Relaxed crystal structures

Sr4Pd5Zn3 (P-6m2), relaxed in r2SCAN:
{"group": "P-6m2", "cell": {"a": 4.402, "c": 17.058}, "sites": [["Sr", "2g", 0, 0, 0.1205], ["Sr", "2g", 0, 0, 0.3743], ["Pd", "1c", "1/3", "2/3", 0], ["Pd", "1d", "1/3", "2/3", 0.5], ["Pd", "1e", "2/3", "1/3", 0], ["Pd", "2i", "2/3", "1/3", 0.2513], ["Zn", "1f", "2/3", "1/3", 0.5], ["Zn", "2h", "1/3", "2/3", 0.2495]]}

Sr16Pd19Zn12B (P-6m2), no spin, relaxed in r2SCAN:
{"group": "P-6m2", "cell": {"a": 8.692, "c": 17.349}, "sites": [["B", "1a", 0, 0, 0], ["Pd", "3j", 0.4888, 0.5112, 0], ["Pd", "1e", "2/3", "1/3", 0], ["Pd", "3j", 0.1337, 0.8663, 0], ["Pd", "1b", 0, 0, 0.5], ["Pd", "3k", 0.5, 0.5, 0.5], ["Zn", "1f", "2/3", "1/3", 0.5], ["Zn", "3k", 0.1668, 0.8332, 0.5], ["Zn", "2g", 0, 0, 0.247], ["Zn", "6n", 0.4996, 0.5004, 0.2487], ["Pd", "2i", "2/3", "1/3", 0.2511], ["Pd", "6n", 0.1665, 0.8335, 0.2491], ["Sr", "2h", "1/3", "2/3", 0.1187], ["Sr", "6n", 0.8294, 0.1706, 0.1198], ["Sr", "2h", "1/3", "2/3", 0.3739], ["Sr", "6n", 0.8337, 0.1663, 0.3739]]}

Sr4Pd5Zn3 (P-6m2), relaxed in revTPSS:
{"group": "P-6m2", "cell": {"a": 4.399, "c": 16.674}, "sites": [["Sr", "2g", 0, 0, 0.121], ["Sr", "2g", 0, 0, 0.3743], ["Pd", "1c", "1/3", "2/3", 0], ["Pd", "1d", "1/3", "2/3", 0.5], ["Pd", "1e", "2/3", "1/3", 0], ["Pd", "2i", "2/3", "1/3", 0.2513], ["Zn", "1f", "2/3", "1/3", 0.5], ["Zn", "2h", "1/3", "2/3", 0.2496]]}
